Relaxed structures from a DFT study of Nb on Mo's site at the 1/2⟨111⟩ screw dislocation in Mo (Im-3m)

They can include metastable forms and reference structures, such as a clean host or a free molecule. Learned potentials proposed many of the starting structures, and made any amorphous part.

The defect in the dipole's cell (Mo692Nb), relaxed in PBEsol with the first 510 atoms held:
693
Lattice="26.8772 -24.396 1.3538 26.8772 24.396 -1.3538 0 0 8.1315" pbc="T T T"
Mo 27.551 21.079 -1.038
Mo 14.741 12.197 -0.55
Mo 18.612 9.994 -0.378
Mo 18.611 14.401 -0.379
Mo 18.619 5.584 -0.28
Mo 22.465 7.778 -0.258
Mo 26.304 9.98 -0.275
Mo 22.466 12.197 -0.3
Mo 26.304 14.414 -0.275
Mo 22.464 16.616 -0.258
Mo 30.125 16.645 -0.294
Mo 30.104 3.303 -0.164
Mo 26.291 5.543 -0.197
Mo 26.291 18.851 -0.195
Mo 30.104 21.093 -0.162
Mo 18.591 1.157 -0.052
Mo 9.552 3.385 -0.087
Mo 22.445 3.35 -0.132
Mo 26.25 1.105 -0.048
Mo 26.25 23.29 -0.046
Mo 9.573 7.785 0.066
Mo 33.864 -3.379 0.217
Mo 18.54 -3.298 0.217
Mo 37.721 -1.165 0.218
Mo 14.756 -1.093 0.219
Mo 46.767 -3.369 0.291
Mo 13.46 5.582 0.335
Mo 13.452 9.99 0.295
Mo 42.921 -1.168 0.367
Mo 4.481 -1.073 0.375
Mo 50.574 -1.123 0.409
Mo 46.715 1.072 0.525
Mo 8.275 1.167 0.533
Mo 17.328 7.789 0.514
Mo 17.321 12.197 0.467
Mo 37.745 -9.991 0.606
Mo 37.737 -5.582 0.565
Mo 4.43 3.369 0.609
Mo 21.183 9.991 0.593
Mo 25.027 12.197 0.622
Mo 21.183 14.403 0.593
Mo 28.854 14.42 0.602
Mo 13.476 1.164 0.683
Mo 17.332 3.379 0.684
Mo 28.844 5.531 0.683
Mo 21.181 5.573 0.682
Mo 25.023 7.767 0.661
Mo 25.022 16.627 0.661
Mo 21.18 18.821 0.681
Mo 28.843 18.864 0.685
Mo 41.624 -7.786 0.834
Mo 10.882 -3.336 0.824
Mo 28.804 1.088 0.845
Mo 24.998 3.333 0.777
Mo 8.274 5.585 0.841
Mo 24.997 21.062 0.779
Mo 24.946 -1.106 0.948
Mo 21.143 1.14 0.86
Mo 28.752 -3.35 1.032
Mo 41.644 -3.385 0.987
Mo 32.605 -1.158 0.952
Mo 17.288 -1.068 1.019
Mo 24.905 -18.852 1.096
Mo 45.495 -5.585 1.072
Mo 24.905 -5.544 1.097
Mo 21.092 -3.304 1.065
Mo 12.16 3.405 1.129
Mo 12.16 7.783 1.13
Mo 32.578 -18.811 1.182
Mo 28.732 -16.617 1.158
Mo 24.893 -14.415 1.175
Mo 28.731 -12.198 1.2
Mo 24.893 -9.98 1.175
Mo 21.071 -7.75 1.196
Mo 28.732 -7.779 1.159
Mo 32.578 -5.584 1.18
Mo 49.321 -3.351 1.222
Mo 7.031 -1.067 1.238
Mo 32.585 -14.402 1.279
Mo 32.585 -9.994 1.279
Mo 36.428 -3.385 1.264
Mo 45.468 -1.158 1.301
Mo 16.033 9.992 1.327
Mo 16.033 14.403 1.326
Mo 36.455 -12.198 1.45
Mo 36.449 -7.785 1.418
Mo 13.438 -3.337 1.432
Mo 3.176 1.141 1.397
Mo 49.269 1.088 1.41
Mo 16.046 5.584 1.418
Mo 19.9 7.787 1.502
Mo 23.747 9.985 1.53
Mo 19.897 12.197 1.456
Mo 27.58 12.197 1.513
Mo 23.747 14.409 1.53
Mo 19.899 16.607 1.502
Mo 31.394 18.871 1.538
Mo 40.328 -9.991 1.648
Mo 10.846 1.166 1.581
Mo 6.988 3.379 1.576
Mo 19.891 3.368 1.649
Mo 23.737 5.558 1.61
Mo 27.576 7.757 1.552
Mo 27.576 16.637 1.553
Mo 23.736 18.836 1.611
Mo 40.336 -5.583 1.687
Mo 31.358 1.073 1.729
Mo 16.045 1.166 1.726
Mo 27.551 3.316 1.671
Mo 27.551 21.079 1.672
Mo 27.5 -23.273 1.845
Mo 27.5 -1.123 1.845
Mo 23.697 1.122 1.766
Mo 23.645 -21.079 1.938
Mo 44.204 -7.79 1.866
Mo 23.645 -3.317 1.94
Mo 35.151 -1.167 1.885
Mo 19.838 -1.074 1.882
Mo 10.861 5.582 1.923
Mo 27.46 -18.837 2
Mo 27.46 -5.559 2.001
Mo 31.305 -3.369 1.962
Mo 44.208 -3.379 2.035
Mo 5.78 -3.297 2.04
Mo 40.35 -1.167 2.029
Mo 9.564 -1.092 2.039
Mo 23.621 -16.638 2.058
Mo 31.297 -16.608 2.109
Mo 27.449 -14.409 2.081
Mo 23.616 -12.198 2.098
Mo 27.449 -9.986 2.081
Mo 23.62 -7.758 2.059
Mo 31.297 -7.788 2.109
Mo 19.802 -5.525 2.075
Mo 15.989 -3.308 2.129
Mo 31.3 -12.198 2.155
Mo 35.15 -5.585 2.193
Mo 1.927 -1.089 2.201
Mo 48.02 -1.142 2.214
Mo 14.747 7.785 2.193
Mo 14.741 12.197 2.161
Mo 35.164 -14.403 2.285
Mo 35.163 -9.993 2.284
Mo 51.823 1.105 2.303
Mo 5.729 1.157 2.31
Mo 14.768 3.384 2.347
Mo 18.612 9.994 2.332
Mo 18.611 14.401 2.332
Mo 47.969 3.303 2.419
Mo 18.619 5.584 2.431
Mo 26.304 9.98 2.436
Mo 22.466 12.197 2.411
Mo 26.304 14.414 2.436
Mo 30.125 16.645 2.417
Mo 39.037 -12.198 2.483
Mo 39.036 -7.784 2.481
Mo 39.037 -3.406 2.482
Mo 12.159 -1.109 2.486
Mo 30.104 3.303 2.546
Mo 26.291 5.543 2.514
Mo 22.465 7.778 2.452
Mo 22.464 16.616 2.452
Mo 26.291 18.851 2.515
Mo 30.104 21.093 2.549
Mo 9.552 3.385 2.624
Mo 22.445 3.35 2.579
Mo 26.25 1.105 2.663
Mo 18.591 1.157 2.659
Mo 26.25 23.29 2.665
Mo 26.199 -21.062 2.832
Mo 42.922 -5.586 2.769
Mo 8.331 -3.307 2.838
Mo 26.198 -3.333 2.834
Mo 22.392 -1.089 2.766
Mo 30.053 -1.141 2.751
Mo 9.573 7.785 2.777
Mo 22.353 -18.865 2.926
Mo 30.016 -18.822 2.929
Mo 26.174 -16.628 2.949
Mo 26.174 -7.768 2.95
Mo 30.016 -5.574 2.929
Mo 22.352 -5.531 2.928
Mo 33.864 -3.379 2.928
Mo 18.54 -3.298 2.928
Mo 37.721 -1.165 2.929
Mo 14.756 -1.093 2.93
Mo 30.013 -14.404 3.018
Mo 26.17 -12.198 2.989
Mo 22.342 -9.975 3.01
Mo 30.013 -9.992 3.018
Mo 46.767 -3.369 3.001
Mo 13.46 5.582 3.046
Mo 13.452 9.99 3.005
Mo 33.869 -16.606 3.099
Mo 33.875 -12.198 3.144
Mo 33.869 -7.79 3.097
Mo 42.921 -1.168 3.078
Mo 4.481 -1.073 3.086
Mo 50.574 -1.123 3.12
Mo 46.715 1.072 3.236
Mo 8.275 1.167 3.243
Mo 17.328 7.789 3.224
Mo 17.321 12.197 3.178
Mo 37.745 -14.406 3.317
Mo 37.745 -9.991 3.316
Mo 37.737 -5.582 3.276
Mo 4.43 3.369 3.32
Mo 21.183 9.991 3.303
Mo 25.027 12.197 3.332
Mo 21.183 14.403 3.303
Mo 28.854 14.42 3.313
Mo 13.476 1.164 3.394
Mo 17.332 3.379 3.394
Mo 28.844 5.531 3.393
Mo 21.181 5.573 3.393
Mo 25.023 7.767 3.371
Mo 25.022 16.627 3.372
Mo 21.18 18.821 3.392
Mo 28.844 18.864 3.396
Mo 41.624 -7.786 3.545
Mo 10.882 -3.336 3.535
Mo 24.998 3.333 3.488
Mo 24.997 21.062 3.489
Mo 21.143 1.14 3.571
Mo 28.804 1.088 3.556
Mo 8.274 5.585 3.552
Mo 28.753 -21.045 3.743
Mo 28.752 -3.35 3.743
Mo 41.644 -3.385 3.697
Mo 32.605 -1.158 3.663
Mo 17.288 -1.068 3.73
Mo 24.946 -1.106 3.658
Mo 24.905 -18.852 3.806
Mo 45.495 -5.585 3.782
Mo 24.905 -5.544 3.808
Mo 21.092 -3.304 3.775
Mo 12.16 3.405 3.839
Mo 12.16 7.783 3.84
Mo 32.578 -18.811 3.893
Mo 28.732 -16.617 3.869
Mo 24.893 -14.415 3.885
Mo 28.731 -12.198 3.911
Mo 24.893 -9.98 3.886
Mo 21.071 -7.75 3.906
Mo 28.732 -7.779 3.869
Mo 32.578 -5.584 3.891
Mo 49.321 -3.351 3.932
Mo 7.031 -1.067 3.949
Mo 32.585 -14.402 3.989
Mo 32.585 -9.994 3.989
Mo 36.429 -3.385 3.975
Mo 45.468 -1.158 4.011
Mo 16.033 9.992 4.037
Mo 16.033 14.403 4.036
Mo 36.449 -7.785 4.129
Mo 13.438 -3.337 4.143
Mo 3.176 1.141 4.108
Mo 49.269 1.088 4.12
Mo 16.046 5.584 4.129
Mo 36.455 -12.198 4.161
Mo 19.9 7.787 4.213
Mo 23.747 9.985 4.24
Mo 19.897 12.197 4.166
Mo 27.58 12.197 4.223
Mo 23.747 14.409 4.24
Mo 19.899 16.607 4.212
Mo 31.394 18.871 4.248
Mo 10.846 1.166 4.292
Mo 6.988 3.379 4.286
Mo 23.737 5.558 4.321
Mo 27.576 7.757 4.262
Mo 27.576 16.637 4.264
Mo 23.736 18.836 4.321
Mo 40.328 -9.991 4.359
Mo 40.336 -5.583 4.398
Mo 31.358 1.073 4.439
Mo 16.045 1.166 4.437
Mo 27.551 3.316 4.381
Mo 19.891 3.368 4.359
Mo 27.551 21.079 4.383
Mo 23.697 1.122 4.476
Mo 27.5 -23.273 4.556
Mo 23.645 -21.079 4.649
Mo 44.204 -7.79 4.576
Mo 35.151 -1.167 4.596
Mo 19.838 -1.074 4.593
Mo 27.5 -1.123 4.556
Mo 10.861 5.582 4.634
Mo 27.46 -18.837 4.71
Mo 27.46 -5.559 4.711
Mo 31.305 -3.369 4.673
Mo 44.209 -3.379 4.746
Mo 23.645 -3.317 4.651
Mo 40.351 -1.167 4.739
Mo 9.564 -1.092 4.749
Mo 23.621 -16.638 4.768
Mo 31.297 -16.608 4.82
Mo 27.449 -14.409 4.792
Mo 23.616 -12.198 4.809
Mo 27.449 -9.986 4.792
Mo 23.62 -7.758 4.77
Mo 31.297 -7.788 4.819
Mo 19.802 -5.525 4.785
Mo 5.78 -3.298 4.751
Mo 15.989 -3.308 4.839
Mo 31.3 -12.198 4.865
Mo 35.15 -5.585 4.903
Mo 1.927 -1.089 4.911
Mo 48.02 -1.142 4.924
Mo 14.747 7.785 4.903
Mo 14.741 12.197 4.871
Mo 35.164 -14.403 4.996
Mo 35.163 -9.993 4.995
Mo 51.823 1.105 5.013
Mo 5.729 1.157 5.021
Mo 18.612 9.994 5.043
Mo 18.611 14.401 5.042
Mo 47.969 3.303 5.129
Mo 14.768 3.384 5.058
Mo 18.619 5.584 5.141
Mo 26.304 9.98 5.146
Mo 22.466 12.197 5.121
Mo 26.304 14.414 5.146
Mo 30.125 16.645 5.127
Mo 39.037 -12.198 5.193
Mo 39.036 -7.784 5.192
Mo 39.037 -3.406 5.193
Mo 12.159 -1.109 5.196
Mo 26.291 5.543 5.224
Mo 22.465 7.778 5.163
Mo 22.464 16.616 5.163
Mo 26.291 18.851 5.226
Mo 30.104 3.303 5.257
Mo 9.552 3.385 5.334
Mo 22.445 3.35 5.289
Mo 30.104 21.093 5.259
Mo 26.25 1.105 5.373
Mo 18.591 1.157 5.369
Mo 26.25 23.29 5.375
Mo 26.199 -21.062 5.543
Mo 42.922 -5.586 5.48
Mo 8.331 -3.307 5.549
Mo 26.198 -3.333 5.544
Mo 22.392 -1.089 5.476
Mo 30.053 -1.141 5.462
Mo 9.573 7.785 5.487
Mo 22.353 -18.865 5.636
Mo 30.016 -18.822 5.64
Mo 30.016 -5.574 5.639
Mo 22.352 -5.531 5.639
Mo 33.864 -3.379 5.638
Mo 18.54 -3.298 5.638
Mo 37.721 -1.164 5.639
Mo 14.756 -1.093 5.64
Mo 26.174 -16.628 5.66
Mo 30.013 -14.404 5.729
Mo 26.17 -12.198 5.7
Mo 22.342 -9.975 5.72
Mo 30.013 -9.992 5.729
Mo 26.174 -7.768 5.661
Mo 46.767 -3.369 5.712
Mo 13.452 9.99 5.716
Mo 33.869 -16.606 5.809
Mo 33.869 -7.79 5.808
Mo 42.921 -1.168 5.788
Mo 4.481 -1.073 5.796
Mo 50.574 -1.123 5.83
Mo 13.46 5.582 5.756
Mo 33.875 -12.198 5.854
Mo 46.715 1.072 5.946
Mo 17.328 7.789 5.935
Mo 17.321 12.197 5.888
Mo 37.745 -14.406 6.027
Mo 37.745 -9.991 6.027
Mo 37.737 -5.582 5.986
Mo 8.275 1.167 5.954
Mo 4.43 3.369 6.03
Mo 21.183 9.991 6.014
Mo 25.027 12.197 6.043
Mo 21.183 14.403 6.014
Mo 28.854 14.42 6.024
Mo 13.476 1.164 6.105
Mo 17.332 3.379 6.105
Mo 28.844 5.531 6.104
Mo 21.181 5.573 6.103
Mo 25.023 7.767 6.082
Mo 25.022 16.627 6.083
Mo 21.18 18.821 6.103
Mo 28.844 18.864 6.107
Mo 10.882 -3.336 6.245
Mo 24.998 3.333 6.198
Mo 24.997 21.062 6.2
Mo 41.624 -7.786 6.255
Mo 21.143 1.14 6.281
Mo 28.804 1.088 6.266
Mo 8.274 5.585 6.262
Mo 41.644 -3.385 6.408
Mo 32.605 -1.158 6.374
Mo 17.288 -1.068 6.44
Mo 24.946 -1.106 6.369
Mo 28.753 -21.045 6.454
Mo 24.905 -18.852 6.517
Mo 45.495 -5.585 6.493
Mo 24.905 -5.544 6.518
Mo 28.752 -3.35 6.453
Mo 21.092 -3.304 6.486
Mo 32.578 -18.811 6.603
Mo 28.732 -16.617 6.579
Mo 24.893 -14.415 6.596
Mo 28.731 -12.198 6.621
Mo 24.893 -9.98 6.596
Mo 21.071 -7.75 6.617
Mo 28.732 -7.779 6.58
Mo 32.578 -5.584 6.601
Mo 49.321 -3.351 6.643
Mo 12.16 3.405 6.55
Mo 12.16 7.783 6.551
Mo 32.585 -14.402 6.7
Mo 32.585 -9.994 6.7
Mo 36.428 -3.385 6.685
Mo 45.468 -1.158 6.722
Mo 7.031 -1.067 6.659
Mo 16.033 9.992 6.748
Mo 16.033 14.403 6.747
Mo 36.449 -7.785 6.839
Mo 3.176 1.141 6.819
Mo 49.269 1.088 6.83
Mo 16.046 5.584 6.839
Mo 36.455 -12.198 6.871
Mo 13.438 -3.337 6.854
Mo 19.9 7.787 6.924
Mo 19.897 12.197 6.877
Mo 27.58 12.197 6.934
Mo 19.899 16.607 6.923
Mo 10.846 1.166 7.003
Mo 6.988 3.379 6.997
Mo 23.737 5.558 7.032
Mo 27.576 7.757 6.973
Mo 23.747 9.985 6.951
Mo 23.747 14.409 6.951
Mo 27.576 16.637 6.974
Mo 23.736 18.836 7.032
Mo 31.394 18.871 6.959
Mo 40.328 -9.991 7.069
Mo 40.336 -5.583 7.108
Mo 31.358 1.073 7.149
Mo 16.045 1.166 7.148
Mo 27.551 3.316 7.092
Mo 19.891 3.368 7.07
Mo 23.697 1.122 7.187
Mo 27.5 -23.273 7.266
Mo 44.204 -7.79 7.287
Mo 35.152 -1.167 7.306
Mo 19.838 -1.074 7.304
Mo 27.5 -1.123 7.266
Mo 10.861 5.582 7.345
Mo 23.645 -21.079 7.359
Mo 27.46 -18.837 7.421
Mo 27.46 -5.559 7.421
Mo 31.305 -3.369 7.383
Mo 23.645 -3.317 7.361
Mo 40.351 -1.167 7.449
Mo 23.621 -16.638 7.479
Mo 31.297 -16.608 7.53
Mo 27.449 -14.409 7.502
Mo 23.616 -12.198 7.519
Mo 27.449 -9.986 7.502
Mo 23.62 -7.758 7.48
Mo 31.297 -7.788 7.529
Mo 19.802 -5.525 7.496
Mo 44.209 -3.379 7.457
Mo 5.78 -3.297 7.462
Mo 15.989 -3.308 7.55
Mo 9.564 -1.092 7.46
Mo 31.3 -12.198 7.575
Mo 35.15 -5.585 7.614
Mo 1.927 -1.089 7.622
Mo 48.02 -1.142 7.634
Mo 14.747 7.785 7.614
Mo 35.164 -14.403 7.705
Mo 35.163 -9.993 7.705
Mo 51.823 1.105 7.724
Mo 5.729 1.157 7.732
Mo 47.969 3.303 7.84
Mo 14.768 3.384 7.769
Mo 39.037 -12.198 7.903
Mo 39.036 -7.784 7.902
Mo 39.037 -3.406 7.904
Mo 12.159 -1.109 7.907
Mo 42.922 -5.586 8.191
Mo 22.392 -1.089 8.187
Mo 30.053 -1.141 8.172
Mo 26.199 -21.062 8.253
Mo 22.353 -18.865 8.346
Mo 30.016 -5.574 8.349
Mo 22.352 -5.531 8.349
Mo 8.33 -3.307 8.26
Mo 26.198 -3.333 8.254
Mo 30.016 -18.822 8.35
Mo 26.174 -16.628 8.37
Mo 30.013 -14.404 8.439
Mo 26.17 -12.198 8.41
Mo 22.342 -9.975 8.43
Mo 30.013 -9.992 8.439
Mo 26.174 -7.768 8.371
Mo 33.869 -16.606 8.519
Mo 33.869 -7.79 8.518
Mo 33.875 -12.198 8.564
Mo 37.745 -14.406 8.737
Mo 28.753 -21.045 9.164
Mo 37.754 12.212 -0.612
Mo 33.94 9.976 -0.443
Mo 33.943 14.42 -0.445
Mo 30.124 7.75 -0.295
Mo 30.127 12.198 -0.337
Mo 44.132 5.526 -0.096
Mo 40.316 3.333 0.076
Mo 40.313 7.761 0.156
Mo 36.49 14.414 0.346
Mo 36.491 5.544 0.405
Mo 36.482 9.981 0.354
Mo 14.707 -5.544 0.492
Mo 32.67 7.749 0.537
Mo 32.67 12.198 0.495
Mo 32.671 16.647 0.538
Mo 14.71 -9.977 0.554
Mo 28.853 9.975 0.602
Mo 10.886 -7.768 0.748
Mo 36.44 1.091 0.681
Mo 32.656 3.296 0.683
Mo 46.681 5.524 0.719
Mo 42.868 3.305 0.773
Mo 42.859 7.754 0.923
Mo 7.066 -5.527 0.996
Mo 39.038 1.107 1.125
Mo 39.038 5.548 1.13
Mo 39.035 9.986 1.148
Mo 21.072 -16.646 1.193
Mo 21.07 -12.198 1.237
Mo 17.253 -14.42 1.342
Mo 17.254 -9.976 1.345
Mo 17.254 -5.527 1.259
Mo 35.212 7.757 1.337
Mo 35.211 12.199 1.304
Mo 35.215 16.641 1.335
Mo 31.398 9.973 1.448
Mo 31.4 14.423 1.449
Mo 13.437 -12.189 1.524
Mo 13.434 -7.768 1.506
Mo 35.206 3.304 1.481
Mo 31.394 5.524 1.536
Mo 41.634 1.089 1.572
Mo 45.418 3.296 1.57
Mo 9.613 -5.543 1.762
Mo 41.585 5.539 1.85
Mo 41.591 9.981 1.908
Mo 37.76 7.765 2.106
Mo 37.759 12.204 2.093
Mo 19.8 -14.423 2.162
Mo 19.797 -9.973 2.163
Mo 37.758 3.334 2.176
Mo 15.983 -12.195 2.31
Mo 15.981 -7.757 2.277
Mo 33.943 5.526 2.35
Mo 33.94 9.977 2.268
Mo 33.943 14.421 2.265
Mo 44.166 1.066 2.373
Mo 30.124 7.749 2.415
Mo 30.126 12.198 2.374
Mo 12.161 -9.98 2.484
Mo 12.16 -5.554 2.483
Mo 33.907 1.066 2.591
Mo 44.131 5.526 2.616
Mo 40.316 3.334 2.788
Mo 40.313 7.764 2.86
Mo 22.343 -14.42 3.008
Mo 18.527 -16.647 3.071
Mo 18.526 -12.198 3.115
Mo 18.526 -7.749 3.073
Mo 36.488 5.539 3.116
Mo 36.483 9.981 3.059
Mo 36.487 14.419 3.056
Mo 14.707 -5.543 3.202
Mo 32.67 7.75 3.248
Mo 32.67 12.198 3.206
Mo 32.67 16.647 3.249
Mo 14.71 -9.977 3.265
Mo 28.854 9.975 3.312
Mo 36.44 1.09 3.392
Mo 32.655 3.296 3.394
Mo 46.681 5.524 3.429
Mo 10.886 -7.768 3.458
Mo 42.868 3.304 3.484
Mo 42.862 7.756 3.629
Mo 7.066 -5.527 3.706
Mo 39.038 1.107 3.835
Mo 39.035 5.548 3.836
Mo 39.039 9.986 3.818
Mo 21.073 -16.646 3.904
Mo 21.07 -12.197 3.948
Mo 17.254 -5.527 3.97
Mo 35.215 7.754 4.043
Mo 35.213 12.202 4.011
Mo 35.216 16.64 4.045
Mo 17.257 -14.42 4.052
Mo 17.253 -9.976 4.057
Mo 13.437 -12.192 4.228
Mo 13.434 -7.769 4.218
Mo 35.206 3.305 4.192
Mo 31.393 5.524 4.246
Mo 31.397 9.973 4.159
Mo 31.4 14.422 4.159
Mo 41.634 1.09 4.283
Mo 45.418 3.296 4.281
Mo 9.613 -5.542 4.473
Mo 41.582 5.544 4.561
Mo 41.592 9.981 4.612
Mo 37.761 7.761 4.809
Mo 37.759 12.206 4.796
Mo 19.798 -14.423 4.872
Mo 19.797 -9.973 4.873
Mo 37.758 3.333 4.888
Mo 15.986 -12.197 5.016
Mo 15.981 -7.756 4.987
Mo 33.944 9.976 4.978
Mo 33.942 14.421 4.976
Mo 44.166 1.066 5.083
Mo 33.942 5.525 5.061
Mo 30.124 7.75 5.126
Mo 30.127 12.198 5.084
Mo 12.158 -9.98 5.19
Mo 12.16 -5.554 5.193
Mo 33.908 1.066 5.302
Mo 44.131 5.526 5.325
Mo 40.315 3.334 5.497
Mo 40.319 7.756 5.563
Mo 22.343 -14.42 5.719
Mo 18.527 -16.647 5.782
Mo 18.527 -12.198 5.826
Mo 18.525 -7.75 5.784
Mo 36.488 5.539 5.826
Mo 36.471 9.981 5.765
Mo 36.487 14.419 5.767
Mo 14.707 -5.544 5.914
Mo 32.671 12.198 5.916
Mo 14.707 -9.982 5.975
Mo 32.67 7.749 5.958
Mo 28.853 9.975 6.023
Mo 32.671 16.647 5.96
Mo 36.44 1.091 6.103
Mo 32.656 3.296 6.104
Mo 46.681 5.524 6.14
Mo 10.886 -7.767 6.169
Mo 42.866 3.306 6.194
Mo 42.861 7.755 6.342
Mo 7.066 -5.527 6.417
Mo 39.038 1.106 6.545
Mo 39.036 5.549 6.549
Nb 39.037 9.985 6.549
Mo 21.072 -16.646 6.615
Mo 21.07 -12.198 6.658
Mo 17.254 -5.527 6.681
Mo 35.211 12.2 6.724
Mo 17.257 -14.42 6.762
Mo 17.253 -9.976 6.766
Mo 35.212 7.756 6.756
Mo 35.217 16.638 6.756
Mo 13.443 -12.184 6.932
Mo 13.433 -7.769 6.927
Mo 35.207 3.307 6.903
Mo 31.399 9.973 6.869
Mo 31.4 14.423 6.87
Mo 41.634 1.09 6.993
Mo 45.418 3.296 6.991
Mo 31.393 5.524 6.957
Mo 9.613 -5.543 7.184
Mo 41.586 5.538 7.271
Mo 41.603 9.981 7.333
Mo 37.755 7.756 7.534
Mo 19.797 -14.423 7.583
Mo 19.797 -9.973 7.584
Mo 37.759 3.334 7.598
Mo 15.985 -12.196 7.728
Mo 15.98 -7.758 7.697
Mo 44.166 1.066 7.793
Mo 33.942 5.526 7.772
Mo 12.159 -9.981 7.903
Mo 12.16 -5.554 7.904
Mo 33.908 1.066 8.012
Mo 22.344 -14.42 8.429
Mo 18.527 -16.647 8.493
Mo 18.526 -12.198 8.536
Mo 18.525 -7.75 8.495
